Relaxed structures from a DFT study of these cases:
- an inhibitor layer of butanoic acid (bound by nPrCOOH + NH2* → C4H7O2* + NH3) on amorphous Si3N4 with 4.3 NH2 and 4.3 NH per nm²
- a full inhibitor layer of butanoic acid (bound by nPrCOOH + NH2* → C4H7O2* + NH3) on amorphous Si3N4 with 4.3 NH2 and 4.3 NH per nm²

They can include metastable forms and reference structures, such as a clean host or a free molecule. Learned potentials proposed many of the starting structures, and made any amorphous part.

A slab (H28N46Si31), relaxed in r2SCAN+rVV10 with the first 39 atoms held:
105
Lattice="10.7284 0 0 0.5929 10.8538 0 0 0 30" pbc="T T F"
H 2.188 4.547 6
H 5.754 2.33 6.18
H 10.494 4.261 6.169
H 3.997 7.335 6.398
H 6.981 8.052 6.417
H 3.483 2.948 6.589
H 6.258 10.457 6.727
H 5.228 4.859 6.786
Si 1.007 4.577 6.898
H 1.956 8.568 7.009
H 10.335 1.802 7.178
N 3.734 6.919 7.282
Si 5.192 1.868 7.478
N 3.711 2.662 7.536
N 8.811 6.255 7.483
H 2.967 10.382 7.474
N 5.474 0.144 7.553
H 8.732 0.884 7.606
H 11.187 8.916 7.608
N 0.959 6.191 7.706
Si 7.428 7.49 7.714
N 8.138 0.096 7.828
Si 4.791 5.75 7.882
Si 2.231 7.385 7.867
N 10.335 8.554 8.019
N 1.193 3.546 8.275
Si 10.277 6.88 8.401
N 3.258 10.443 8.433
Si 10.619 2.415 8.501
N 6.178 6.616 8.522
Si 6.697 0.455 8.707
N 6.376 2.136 8.839
Si 2.889 3.427 8.774
Si 9.291 9.658 8.783
Si 8.696 4.95 8.914
N 7.897 8.588 8.904
N 9.094 3.269 8.985
N 3.942 4.813 9.137
N 2.371 7.853 9.543
Si 2.26 0.794 9.616
N 0.538 1.137 9.561
Si 3.485 9.261 9.629
Si 7.496 3.029 9.838
N 9.803 5.959 9.787
N 7.274 4.741 9.892
N 3.077 2.26 9.996
N 4.979 8.625 9.999
Si 6.638 8.917 10.039
Si 6.423 6.199 10.216
N 7.101 10.53 10.343
N 9.643 10.519 10.316
Si 3.916 5.1 10.822
N 3.425 10.559 10.807
Si 10.523 0.268 10.898
Si 1.962 7.07 11.101
N 7.037 7.589 11.097
N 5.012 6.284 11.249
N 2.291 5.348 11.267
Si 10.041 5.742 11.45
N 7.787 2.46 11.459
Si 8.422 10.338 11.511
Si 3.652 2.447 11.62
N 4.631 3.793 11.596
Si 4.699 7.945 11.615
N 0.962 9.684 11.613
N 10.532 4.113 11.831
N 11.108 7.057 11.758
N 3.032 7.995 12.141
N 4.74 1.268 12.238
N 10.478 1.356 12.27
Si 9.433 2.775 12.275
Si 4.377 10.706 12.263
Si 1.47 4.263 12.397
Si 10.634 8.577 12.423
N 8.956 8.863 12.377
Si 6.447 1.775 12.542
H 5.076 4.033 12.474
N 8.729 6.022 12.513
Si 7.919 7.506 12.541
N 2.223 2.694 12.581
N 5.262 9.277 12.586
Si 2.143 9.368 12.839
N 7.383 0.39 12.898
Si 1.268 1.398 13.224
H 8.587 5.32 13.23
N 2.943 10.832 13.316
H 5.765 9.119 13.453
H 7.848 10.672 13.72
N 6.191 2.842 13.853
N 8.999 3.209 13.905
N 0.858 8.814 13.877
N 1.618 4.981 13.954
N 7.028 7.628 14.031
H 1.305 5.936 14.059
H 6.882 3.495 14.184
H 6.372 6.881 14.23
H 8.54 2.461 14.414
H 5.329 2.824 14.372
H 9.846 3.428 14.422
H 0.964 8.145 14.625
H 1.352 4.415 14.748
N 0.78 1.829 14.831
H 7.613 7.762 14.846
H 10.728 1.276 15.167
H 1.535 1.724 15.498

A slab (C16H48N42O8Si31), relaxed in r2SCAN+rVV10 with the first 39 atoms held:
145
Lattice="10.7284 0 0 0.5929 10.8538 0 0 0 30" pbc="T T F"
H 2.188 4.547 6
H 5.754 2.33 6.18
H 10.494 4.261 6.169
H 3.997 7.335 6.398
H 6.981 8.052 6.417
H 3.483 2.948 6.589
H 6.258 10.457 6.727
H 5.228 4.859 6.786
Si 1.007 4.577 6.898
H 1.956 8.568 7.009
H 10.335 1.802 7.178
N 3.734 6.919 7.282
Si 5.192 1.868 7.478
N 3.711 2.662 7.536
N 8.811 6.255 7.483
H 2.967 10.382 7.474
N 5.474 0.144 7.553
H 8.732 0.884 7.606
H 11.187 8.916 7.608
N 0.959 6.191 7.706
Si 7.428 7.49 7.714
N 8.138 0.096 7.828
Si 4.791 5.75 7.882
Si 2.231 7.385 7.867
N 10.335 8.554 8.019
N 1.193 3.546 8.275
Si 10.277 6.88 8.401
N 3.258 10.443 8.433
Si 10.619 2.415 8.501
N 6.178 6.616 8.522
Si 6.697 0.455 8.707
N 6.376 2.136 8.839
Si 2.889 3.427 8.774
Si 9.291 9.658 8.783
Si 8.696 4.95 8.914
N 7.897 8.588 8.904
N 9.094 3.269 8.985
N 3.942 4.813 9.137
N 2.371 7.853 9.543
Si 2.266 0.798 9.613
N 0.547 1.143 9.56
Si 3.478 9.262 9.638
Si 7.491 3.034 9.835
N 9.802 5.96 9.785
N 7.269 4.741 9.881
N 3.09 2.264 9.992
N 4.976 8.645 10.029
Si 6.635 8.92 10.036
Si 6.418 6.197 10.216
N 7.107 10.531 10.34
N 9.649 10.533 10.302
Si 3.93 5.086 10.83
N 3.413 10.563 10.812
Si 10.527 0.271 10.892
Si 1.961 7.07 11.108
N 7.024 7.592 11.094
N 5.004 6.288 11.233
N 2.301 5.34 11.277
Si 10.028 5.75 11.449
N 7.759 2.468 11.463
Si 8.437 10.328 11.497
Si 3.666 2.451 11.613
N 4.658 3.794 11.642
Si 4.7 7.938 11.636
N 0.961 9.688 11.614
N 10.523 4.114 11.818
N 11.104 7.055 11.751
N 3.029 7.996 12.146
N 4.743 1.253 12.186
N 10.475 1.371 12.257
Si 9.413 2.782 12.3
Si 1.444 4.232 12.322
N 8.963 8.853 12.328
Si 4.37 10.702 12.263
Si 10.636 8.573 12.429
Si 6.443 1.717 12.487
N 8.684 5.99 12.472
Si 7.946 7.496 12.496
N 2.216 2.695 12.551
H 4.886 4.11 12.583
N 5.265 9.274 12.618
Si 2.131 9.362 12.849
N 7.404 0.376 12.881
Si 1.266 1.392 13.181
H 8.609 5.333 13.247
N 2.931 10.838 13.319
H 5.547 9.137 13.58
H 7.846 10.688 13.72
O 6.247 2.718 13.834
N 9.022 3.284 13.896
O 1.33 4.897 13.882
O 7.087 7.63 13.948
N 0.849 8.808 13.875
O 3.541 5.178 14.17
H 9.846 3.533 14.432
H 8.429 2.692 14.458
C 2.41 5.231 14.604
H 0.907 8.103 14.595
O 0.759 1.704 14.733
C 5.837 2.185 15.007
O 8.979 7.467 15.149
C 7.804 7.745 15.092
H 3.544 7.844 15.089
O 5.686 0.991 15.163
C 1.593 1.608 15.804
H 4.703 3.753 15.766
O 2.547 2.33 15.945
H 6.35 9.071 15.88
H 6.421 3.968 15.982
C 2.059 5.641 16.01
H 1.099 6.165 16.001
C 5.618 3.226 16.059
C 3.275 7.863 16.149
H 1.64 10.482 16.123
C 6.982 8.252 16.243
H 2.332 8.403 16.253
H 9.336 9.784 16.296
H 1.884 4.695 16.537
H 6.294 7.443 16.517
H 4.1 5.922 16.589
C 1.155 0.525 16.743
C 3.15 6.449 16.7
H 4.036 8.436 16.68
H 7.964 10.775 16.817
H 0.134 0.765 17.065
C 8.631 9.961 17.112
H 4.737 1.864 17.444
C 7.827 8.703 17.426
H 3.107 0.205 17.549
C 5.494 2.65 17.46
H 6.438 2.17 17.741
H 8.497 7.89 17.716
H 2.932 6.488 17.772
C 2.085 0.305 17.925
H 9.201 10.287 17.984
H 4.142 4.139 18.253
H 7.162 8.891 18.273
H 2.421 10.204 18.394
H 2.282 2.38 18.512
C 5.121 3.712 18.482
H 5.845 4.532 18.492
C 2.014 1.422 18.958
H 1.004 1.508 19.369
H 5.074 3.296 19.489
H 2.696 1.238 19.79
